Relaxed structures from a DFT study of one N2 molecule in hydrogenated amorphous silicon carbonitride (SiCN:H) with 39% H (modelled as Si36N22C28H54)

They can include metastable forms, forms that only their symmetry keeps from distorting, and reference structures, such as a clean host or a free molecule. Many lattices were held, and may come from another functional. Learned potentials proposed many of the starting structures, and made any amorphous part.

A cell of the film with one added N2 (28 C, 54 H, 24 N and 36 Si atoms), relaxed in r2SCAN+rVV10:
142
Lattice="11.5422 -0.4428 -0.017 -0.4551 11.1188 -0.7802 -0.0184 -0.7588 11.5805" pbc="T T T"
N 0.413 9.21 -0.476
H 0.417 0.938 -0.052
Si 5.453 7.429 -0.058
Si 1.506 5.234 0.006
Si 2.536 2.308 0.066
N 11.332 4.263 0.093
Si 4.749 4.519 0.241
H 2.974 7.894 0.189
N -0.114 8.524 0.223
H 4.459 0.855 0.35
H 6.047 8.663 0.526
N 5.628 3.068 0.556
H 1.538 6.53 0.735
Si 11.216 2.68 0.819
C 2.821 4.082 0.792
H 3.018 0.015 0.91
H 9.783 2.287 0.928
C 3.551 0.974 0.951
Si 7.71 5.468 1.091
C 5.792 5.928 1.051
H 8.421 7.747 1.415
H 11.222 -0.555 1.929
H 1.42 0.176 1.92
Si 6.244 3.112 2.135
N 7.769 4.005 2.146
H 9.6 6.661 2.077
C 8.52 6.856 2.054
H 4.488 9.238 2.158
C 0.445 3.212 2.498
H 6.933 9.083 2.543
H 0.242 10.382 2.465
C 0.554 0.11 2.57
Si 2.19 3.861 2.57
H 2.89 10.291 2.585
Si 4.052 1.328 2.708
H 9.451 1.203 2.912
N 5.885 1.596 2.902
Si 5.505 5.801 2.947
H -0.149 3.94 3.059
N 5.172 4.115 3.065
H 10.353 5.01 3.138
H 1.228 5.896 3.155
N 6.603 8.495 3.307
N 3.116 2.662 3.412
Si 4.885 8.628 3.439
Si 0.154 1.675 3.49
N 2.001 5.342 3.528
N 4.321 6.988 3.519
Si 7.767 7.279 3.718
N 3.58 0.074 3.76
N 9.992 1.138 3.776
Si 8.116 4.4 3.874
H -0.056 7.577 4.018
H 7.227 10.394 3.954
C 9.89 4.998 4.133
H 10.468 9.707 4.112
C 6.873 5.785 4.278
Si 4.301 3.387 4.42
Si 3.116 6.221 4.505
Si 6.517 1.614 4.568
H 10.393 4.209 4.707
H 0.843 1.792 4.792
N 9.001 7.681 4.833
N 4.25 9.556 4.784
Si 10.381 6.647 4.889
C 7.869 2.914 4.962
C 11.069 9.844 5.011
C 7.579 0.237 5.217
Si 9.045 1.378 5.176
H 9.055 8.599 5.25
H 0.022 9.346 5.277
Si 4.052 0.098 5.4
C 4.072 4.921 5.417
C 4.961 1.881 5.507
H 0.79 -0.13 5.567
N 2.543 7.389 5.715
Si 5.79 5.648 5.855
H 6.353 8.052 5.935
Si 3.935 8.45 6.13
H 7.229 0.056 6.241
H 11.149 1.612 6.243
H 1.028 4.498 6.177
H 2.995 0.164 6.438
C 5.555 7.459 6.405
C 10.186 1.24 6.645
H 7.86 9.698 6.582
C 11.006 6.645 6.658
Si 7.872 3.461 6.773
Si 1.322 6.846 6.916
Si 3.282 4.741 7.047
C 1.471 5.019 7.037
H 10.724 7.654 7.006
Si 10.666 -0.468 7.238
Si 5.172 2.668 7.173
N 9.491 3.943 7.264
C 6.289 4.33 7.259
C 8.711 9.845 7.253
H 7.756 2.136 7.465
H 5.715 7.554 7.483
C 3.725 9.523 7.642
H 4.447 10.346 7.552
N 3.618 3.189 7.69
H 8.945 8.887 7.729
Si 9.994 5.516 7.841
H 2.73 9.957 7.758
H 7.964 6.778 7.888
H 1.392 -0.321 7.981
Si 10.111 2.445 8.037
H 5.692 1.717 8.196
N 4.066 5.806 8.231
N 8.686 6.393 8.492
N 1.811 7.33 8.526
H -0.152 10.246 8.476
C 0.492 -0.049 8.553
N 0.249 2.846 8.624
H 3.96 8.968 8.553
Si 0.795 4.475 8.694
H 8.829 -0.59 8.825
Si 5.516 5.065 8.904
H 1.478 8.199 8.925
H 3.438 0.923 9.314
C 10.901 5.016 9.337
Si 3.369 3.314 9.394
Si 2.923 6.322 9.432
H 6.249 7.328 9.368
Si 0.945 1.488 9.488
H 8.207 2.409 9.728
C 9.301 2.361 9.713
C 2.805 1.653 9.825
C 2.145 4.667 9.873
H -0.214 6.327 9.859
C 6.35 6.382 9.927
N 4.859 3.91 10.085
Si 8.166 6.223 10.141
H 9.611 1.445 10.231
Si 10.008 3.92 10.564
H 3.823 8.226 10.71
C 3.679 7.158 10.945
H 8.704 7.392 10.892
N 8.548 4.774 11.104
H 6.108 1.912 11.347
C 0.649 1.236 11.363

A cell of the film with one added N2 (28 C, 54 H, 24 N and 36 Si atoms), relaxed in r2SCAN+rVV10:
142
Lattice="11.5422 -0.4428 -0.017 -0.4551 11.1188 -0.7802 -0.0184 -0.7588 11.5805" pbc="T T T"
N 0.336 9.057 -0.364
H 0.395 0.95 -0.061
Si 5.44 7.434 -0.062
Si 1.489 5.249 0.003
Si 2.521 2.317 0.061
N 11.316 4.268 0.092
Si 4.734 4.525 0.237
H 2.957 7.921 0.173
H 4.441 0.86 0.342
H 6.039 8.667 0.521
N 5.613 3.074 0.553
H 1.505 6.551 0.722
Si 11.203 2.684 0.812
C 2.806 4.093 0.788
H 3.003 0.022 0.911
C 3.536 0.982 0.945
H 9.77 2.289 0.922
C 5.779 5.934 1.047
Si 7.697 5.471 1.088
H 10.737 10.526 1.172
H 8.409 7.75 1.413
H 1.386 0.161 1.894
Si 6.23 3.117 2.13
N 7.756 4.008 2.143
H 9.589 6.662 2.076
C 8.509 6.859 2.051
H 4.474 9.24 2.149
C 0.434 3.205 2.491
H 6.916 9.076 2.527
H 0.251 10.371 2.466
C 0.538 0.09 2.567
Si 2.176 3.864 2.566
H 2.864 10.3 2.575
Si 4.04 1.333 2.702
H 9.44 1.209 2.904
N 5.872 1.601 2.897
Si 5.491 5.806 2.943
H -0.162 3.927 3.058
N 5.159 4.12 3.061
H 10.344 5.011 3.139
H 1.214 5.899 3.15
N 6.589 8.496 3.299
N 3.104 2.667 3.407
Si 4.871 8.631 3.431
Si 0.143 1.665 3.479
N 1.985 5.343 3.525
N 4.306 6.992 3.514
Si 7.753 7.283 3.716
N 3.569 0.077 3.751
N 9.981 1.142 3.768
Si 8.103 4.404 3.87
H 7.227 10.409 3.918
H -0.075 7.583 4.017
C 9.877 5.001 4.132
H 10.438 9.707 4.101
C 6.859 5.788 4.274
Si 4.289 3.392 4.416
Si 3.101 6.224 4.499
Si 6.505 1.619 4.564
H 10.377 4.212 4.709
H 0.834 1.783 4.78
N 8.983 7.682 4.837
N 4.237 9.559 4.776
Si 10.366 6.651 4.889
C 7.857 2.919 4.958
C 11.043 9.848 4.997
C 7.571 0.24 5.202
Si 9.034 1.386 5.168
H 9.042 8.605 5.243
H -0.004 9.35 5.264
Si 4.039 0.101 5.391
C 4.059 4.925 5.413
H 0.764 -0.13 5.546
C 4.949 1.884 5.503
N 2.529 7.394 5.707
Si 5.777 5.653 5.851
H 6.339 8.057 5.93
Si 3.921 8.454 6.122
H 7.221 0.033 6.221
H 11.138 1.625 6.234
H 1.012 4.506 6.178
H 2.979 0.167 6.426
C 5.541 7.465 6.4
C 10.176 1.253 6.636
H 7.859 9.694 6.594
C 10.993 6.653 6.657
Si 7.861 3.468 6.769
Si 1.31 6.852 6.91
Si 3.269 4.747 7.043
C 1.458 5.026 7.036
H 10.713 7.662 7.004
Si 10.655 -0.455 7.228
Si 5.159 2.672 7.169
N 9.478 3.955 7.265
C 6.277 4.334 7.253
C 8.709 9.861 7.26
H 7.747 2.141 7.46
H 5.7 7.56 7.478
H 4.43 10.355 7.539
C 3.707 9.531 7.63
N 3.606 3.194 7.686
H 2.712 9.969 7.739
Si 9.983 5.528 7.845
H 8.955 8.914 7.752
H 1.397 -0.255 7.921
H 7.961 6.803 7.895
Si 10.1 2.454 8.031
H 5.681 1.722 8.191
N 4.056 5.809 8.227
H -0.108 10.242 8.415
C 0.502 -0.027 8.518
N 8.678 6.406 8.499
N 1.802 7.335 8.52
H 3.941 8.982 8.544
N 0.238 2.856 8.618
Si 0.783 4.484 8.693
H 8.823 -0.565 8.823
Si 5.505 5.068 8.899
H 1.546 8.248 8.875
H 3.427 0.933 9.311
C 10.889 5.023 9.341
Si 3.357 3.323 9.39
Si 2.914 6.329 9.428
H 6.239 7.331 9.364
Si 0.935 1.498 9.478
H 8.195 2.408 9.722
C 9.289 2.363 9.707
C 2.793 1.662 9.821
C 2.133 4.676 9.871
H -0.227 6.326 9.879
C 6.336 6.384 9.922
N 4.846 3.916 10.082
Si 8.15 6.225 10.143
H 9.602 1.446 10.222
N -0.395 8.804 10.529
Si 9.993 3.921 10.561
H 3.828 8.233 10.693
C 3.67 7.168 10.936
H 8.674 7.389 10.909
N 8.533 4.774 11.102
H 6.091 1.917 11.343
C 0.635 1.244 11.352

A cell of the film with one added N2 (28 C, 54 H, 24 N and 36 Si atoms), relaxed in r2SCAN+rVV10:
142
Lattice="11.5422 -0.4428 -0.017 -0.4551 11.1188 -0.7802 -0.0184 -0.7588 11.5805" pbc="T T T"
N 0.5 9.203 -0.467
H 0.463 0.954 -0.067
Si 5.5 7.445 -0.072
Si 1.553 5.25 -0.008
Si 2.582 2.323 0.052
N -0.164 4.722 0.095
Si 4.795 4.534 0.226
H 3.02 7.903 0.176
N -0.066 8.531 0.216
H 4.506 0.871 0.335
N 5.675 3.084 0.541
H 6.095 8.678 0.513
H 1.586 6.544 0.723
Si 11.262 2.696 0.803
C 2.868 4.097 0.777
H 3.065 0.03 0.895
C 3.598 0.989 0.936
H 9.829 2.302 0.912
C 5.838 5.944 1.036
Si 7.757 5.485 1.076
H 8.47 7.763 1.401
H 11.27 -0.542 1.911
H 1.467 0.192 1.905
C 8.567 6.872 2.039
Si 6.29 3.128 2.12
N 7.816 4.02 2.131
H 9.646 6.676 2.063
H 4.535 9.254 2.142
H 0.288 10.398 2.45
C 0.49 3.227 2.484
H 6.983 9.105 2.532
C 0.6 0.125 2.554
Si 2.236 3.876 2.556
H 2.938 10.307 2.572
Si 4.098 1.343 2.694
H 9.492 1.219 2.896
N 5.931 1.612 2.888
Si 5.551 5.817 2.932
H -0.104 3.956 3.044
N 5.218 4.131 3.05
H 10.399 5.026 3.124
H 1.273 5.91 3.143
N 6.651 8.512 3.292
N 3.162 2.677 3.397
Si 4.932 8.645 3.424
Si 0.196 1.689 3.473
N 2.048 5.356 3.513
N 4.367 7.005 3.504
N 3.627 0.09 3.746
Si 7.813 7.296 3.704
N 10.034 1.149 3.759
Si 8.162 4.416 3.859
H 7.272 10.411 3.942
H -0.011 7.593 4.003
C 9.936 5.014 4.118
H 10.517 9.722 4.097
C 6.919 5.801 4.263
Si 4.347 3.403 4.405
Si 3.163 6.237 4.49
Si 6.562 1.631 4.554
H 10.439 4.224 4.693
H 0.885 1.806 4.775
N 9.047 7.697 4.819
N 4.297 9.572 4.769
C 7.915 2.93 4.947
Si 10.428 6.663 4.875
C -0.426 10.302 5.015
C 7.623 0.254 5.205
Si 9.09 1.393 5.161
H 9.101 8.615 5.236
H 0.069 9.361 5.264
Si 4.099 0.114 5.386
C 4.119 4.937 5.402
C 5.007 1.898 5.493
H 0.837 -0.115 5.555
N 2.59 7.405 5.7
Si 5.837 5.664 5.84
H 6.4 8.068 5.92
Si 3.982 8.466 6.115
H 7.272 0.071 6.229
H 11.195 1.627 6.227
H 1.076 4.514 6.163
H 3.042 0.18 6.424
C 5.602 7.475 6.391
C 10.233 1.256 6.63
C 11.052 6.661 6.643
H 7.905 9.713 6.566
Si 7.919 3.477 6.758
Si 1.369 6.863 6.901
Si 3.329 4.758 7.032
C 1.518 5.035 7.022
H 10.77 7.67 6.992
Si 10.711 -0.452 7.224
Si 5.218 2.684 7.159
N 9.537 3.959 7.248
C 6.335 4.346 7.244
C 8.755 9.861 7.237
H 7.802 2.152 7.45
H 5.762 7.571 7.468
H 4.497 10.36 7.538
C 3.773 9.538 7.627
N 3.664 3.205 7.676
H 8.989 8.904 7.714
H 2.778 9.975 7.741
Si 10.04 5.532 7.826
H 8.009 6.791 7.872
H 1.435 -0.314 7.972
Si 10.158 2.461 8.021
H 5.739 1.734 8.181
N 4.112 5.823 8.216
C 0.536 -0.034 8.54
N 8.732 6.408 8.477
N 1.858 7.346 8.512
H 4.005 8.983 8.538
H -0.115 10.265 8.466
N 0.296 2.862 8.608
Si 0.842 4.491 8.679
H 8.872 -0.573 8.808
Si 5.563 5.082 8.89
H 1.526 8.216 8.912
H 3.484 0.94 9.298
C 10.948 5.033 9.321
Si 3.415 3.33 9.38
Si 2.97 6.339 9.418
H 6.296 7.344 9.354
Si 0.991 1.504 9.473
H 8.253 2.426 9.712
C 9.347 2.378 9.698
C 2.851 1.668 9.81
H -0.168 6.344 9.844
C 2.192 4.684 9.859
C 6.397 6.398 9.912
N 4.905 3.926 10.07
Si 8.214 6.239 10.125
H 9.657 1.462 10.216
Si 10.055 3.937 10.549
H 3.866 8.242 10.701
C 3.725 7.172 10.932
H 8.753 7.41 10.875
N 8.595 4.791 11.09
C 0.696 1.252 11.348
H 6.155 1.928 11.333

A cell of the film with one added N2 (28 C, 54 H, 24 N and 36 Si atoms), relaxed in r2SCAN+rVV10:
142
Lattice="11.5422 -0.4428 -0.017 -0.4551 11.1188 -0.7802 -0.0184 -0.7588 11.5805" pbc="T T T"
Si 5.401 7.417 -0.054
Si 1.445 5.238 0.009
Si 2.472 2.306 0.066
N 11.273 4.258 0.094
Si 4.689 4.51 0.244
H 2.923 7.923 0.181
H 4.391 0.85 0.347
H 5.997 8.641 0.545
N 5.565 3.056 0.556
N 8.025 -0.057 0.669
H 1.456 6.547 0.72
Si 11.152 2.672 0.809
C 2.754 4.079 0.799
H 2.952 0.012 0.915
H 9.718 2.289 0.913
C 3.486 0.971 0.952
H 10.649 10.442 0.988
Si 7.653 5.452 1.083
C 5.737 5.915 1.05
H 8.363 7.734 1.407
H 1.312 0.01 1.821
C 8.466 6.842 2.044
Si 6.187 3.099 2.133
N 7.714 3.99 2.138
H 9.547 6.649 2.065
H 4.437 9.23 2.154
H 0.06 10.254 2.35
C 0.419 -0.023 2.438
C 0.384 3.146 2.491
Si 2.12 3.834 2.578
H 6.887 9.086 2.554
H 2.832 10.278 2.586
Si 3.991 1.318 2.711
H 9.341 0.964 2.896
N 5.829 1.581 2.901
Si 5.451 5.789 2.945
H 11.323 3.387 3.082
N 5.12 4.103 3.065
H 10.316 4.985 3.135
H 1.16 5.874 3.165
N 6.552 8.483 3.305
Si 0.068 1.549 3.395
N 3.063 2.652 3.419
Si 4.832 8.616 3.434
N 1.934 5.318 3.535
N 4.264 6.975 3.513
N 9.915 1.028 3.738
Si 7.716 7.267 3.712
N 3.514 0.063 3.76
Si 8.068 4.386 3.864
H -0.102 7.559 4.014
H 7.152 10.368 4.003
C 9.843 4.982 4.125
H 10.448 9.656 4.106
C 6.823 5.772 4.273
Si 4.249 3.378 4.421
Si 3.058 6.207 4.502
Si 6.466 1.604 4.568
H 0.794 1.609 4.678
H 10.338 4.195 4.71
N 8.954 7.667 4.824
N 4.198 9.546 4.777
Si 10.334 6.632 4.883
C 7.829 2.898 4.951
C 11.043 9.81 5.005
C 7.523 0.229 5.232
Si 9.002 1.351 5.15
H 9.006 8.583 5.246
H -0.02 9.312 5.303
Si 4 0.088 5.397
C 4.02 4.913 5.417
H 0.776 -0.185 5.549
C 4.91 1.875 5.506
N 2.493 7.38 5.714
Si 5.74 5.639 5.851
H 6.305 8.044 5.93
Si 3.886 8.441 6.126
H 11.123 1.62 6.205
H 0.975 4.495 6.184
H 7.178 0.09 6.265
H 2.948 0.156 6.441
C 5.507 7.451 6.4
C 10.163 1.243 6.61
H 7.83 9.696 6.553
C 10.955 6.641 6.656
Si 7.83 3.453 6.765
Si 1.272 6.845 6.917
Si 3.231 4.737 7.048
C 1.42 5.019 7.041
H 10.668 7.65 6.997
Si 10.638 -0.467 7.21
Si 5.122 2.662 7.173
C 8.675 9.862 7.228
N 9.448 3.943 7.258
C 6.242 4.321 7.254
H 7.72 2.128 7.458
H 5.666 7.547 7.478
H 4.405 10.338 7.546
C 3.681 9.516 7.637
N 3.569 3.186 7.691
H 8.903 8.917 7.733
Si 9.944 5.516 7.842
H 2.686 9.95 7.755
H 7.898 6.755 7.878
H 1.361 -0.304 7.965
Si 10.071 2.441 8.017
H 5.646 1.712 8.193
N 4.015 5.803 8.232
H -0.188 10.249 8.447
C 0.456 -0.04 8.531
N 8.627 6.385 8.484
N 1.762 7.33 8.53
H 3.917 8.961 8.547
N 0.203 2.854 8.617
Si 0.745 4.484 8.7
H 8.78 -0.552 8.776
Si 5.467 5.061 8.905
H 1.377 8.168 8.953
H 3.389 0.921 9.32
C 10.848 5.028 9.348
Si 3.318 3.312 9.395
Si 2.874 6.321 9.436
H 6.198 7.326 9.372
Si 0.896 1.493 9.478
C 9.258 2.347 9.694
H 8.163 2.384 9.712
C 2.754 1.652 9.826
C 2.096 4.666 9.879
H -0.288 6.343 9.895
C 6.302 6.379 9.93
N 4.806 3.908 10.088
Si 8.119 6.211 10.136
H 9.578 1.434 10.211
Si 9.953 3.909 10.557
H 3.801 8.222 10.692
C 3.634 7.16 10.942
H 8.688 7.368 10.887
N 8.486 4.754 11.095
C 0.587 1.234 11.347
H 6.032 1.895 11.342
N 7.347 -0.637 11.371
H 0.335 0.178 11.51
